Relaxed surfaces of Ag4HgGe2S7 (Cc)

Miller indices refer to the conventional cell with roughly a = 17.8 Å, b = 6.9 Å, c = 10.7 Å, beta = 93.1°. A slab's termination, or an adsorbate's site, needn't be the most stable one. Unless it was free, the lattice is the bulk crystal's, which may come from another functional.

A (010) slab (32 Ag, 16 Ge, 8 Hg and 56 S atoms), relaxed in r2SCAN with the first 56 atoms held:
112
Lattice="10.5824 0 0 0.8742 17.6035 0 0 0 29.2439" pbc="T T F"
Ag 1.619 1.115 11.424
S 6.411 7.629 11.475
Ag 4.847 3.757 11.647
Ge 3.733 11.221 11.696
Ag 6.563 13.667 11.75
S 5.004 15.651 11.654
S 7.349 0.854 11.759
S 10.424 2.864 11.817
Ge 8.001 6.119 11.753
S 2.303 13.077 11.758
Hg 9.553 16.341 11.789
S 3.021 5.52 11.958
S 9.461 10.676 12.063
Ag 0.559 8.778 12.184
Ag 5.85 8.778 13.651
S 4.17 10.676 13.772
S 8.312 5.52 13.877
S 5.133 2.864 14.018
Hg 4.262 16.341 14.046
S 2.057 0.854 14.076
Ge 2.71 6.119 14.082
Ge 9.024 11.221 14.139
S 7.595 13.077 14.077
Ag 1.272 13.667 14.085
Ag 10.138 3.757 14.188
S 10.295 15.651 14.181
Ag 6.911 1.115 14.411
S 1.12 7.629 14.36
Ag 2.056 9.917 14.833
S 6.848 16.43 14.884
Ge 3.296 2.419 15.105
S 4.567 6.849 15.063
Ag 5.284 12.559 15.056
S 1.866 4.275 15.167
Ag 6.126 4.865 15.159
Hg 9.116 7.539 15.198
S 7.786 9.655 15.168
S 10.861 11.666 15.226
Ge 8.438 14.921 15.162
S 3.458 14.322 15.367
S 9.024 1.874 15.472
Ag 0.996 17.58 15.593
Ag 6.287 17.58 17.06
S 3.733 1.874 17.181
S 8.749 14.322 17.286
S 5.57 11.666 17.427
Ge 8.587 2.419 17.548
S 7.157 4.275 17.486
Ag 0.835 4.865 17.494
Hg 3.825 7.539 17.455
S 2.494 9.655 17.485
Ge 3.147 14.921 17.491
S 9.858 6.849 17.59
Ag 10.575 12.559 17.597
Ag 7.348 9.917 17.82
S 1.557 16.43 17.769
S 4.714 3.154 6.963
S 7.56 13.369 6.99
S 10.108 15.904 6.997
S 2.121 0.466 7.336
Ag 1.383 14.767 7.819
Ag 6.672 2.103 7.917
Hg 4.749 16.284 7.908
S 7.076 16.906 8.019
Ge 8.398 15.026 8.06
Ge 3.493 1.936 8.15
S 8.992 2.057 8.631
Ag 5.912 12.843 8.592
S 3.535 14.189 8.633
Ag 11.267 17.561 8.644
Ag 5.417 0.039 10.326
S 3.67 1.946 10.317
S 8.71 14.443 10.311
S 2.502 9.688 10.623
S 5.605 11.609 10.634
Ge 8.556 2.489 10.713
S 7.131 4.312 10.675
S 9.709 7.016 10.744
Ge 3.125 14.935 10.717
S 1.557 16.463 10.894
Ag 10.434 12.841 11.113
Hg 3.856 7.794 11.28
Ag 7.275 9.92 11.325
Ag 0.57 5.165 11.37
Ag 1.546 1.118 17.919
Ag 6.298 13.967 17.874
Hg 9.584 16.595 17.964
Ag 4.705 4.039 18.131
S 6.411 7.661 18.35
Ge 7.98 6.133 18.527
Ge 3.702 11.291 18.53
S 4.855 15.817 18.5
S 7.357 0.887 18.621
S 10.459 2.807 18.61
S 2.277 13.113 18.569
S 2.981 5.641 18.933
Ag 0.563 8.841 18.918
S 9.398 10.747 18.927
S 8.389 5.388 20.611
Ag 5.538 8.76 20.599
S 4.138 10.859 20.613
Ag 10.766 4.041 20.652
Ge 9.222 10.738 21.094
Ge 2.67 6.224 21.183
S 1.347 8.104 21.225
Hg 9.603 7.482 21.336
Ag 1.818 10.904 21.327
Ag 6.237 5.965 21.425
S 7.85 9.267 21.908
S 4.38 7.103 22.247
S 1.832 4.567 22.253
S 10.442 11.955 22.281
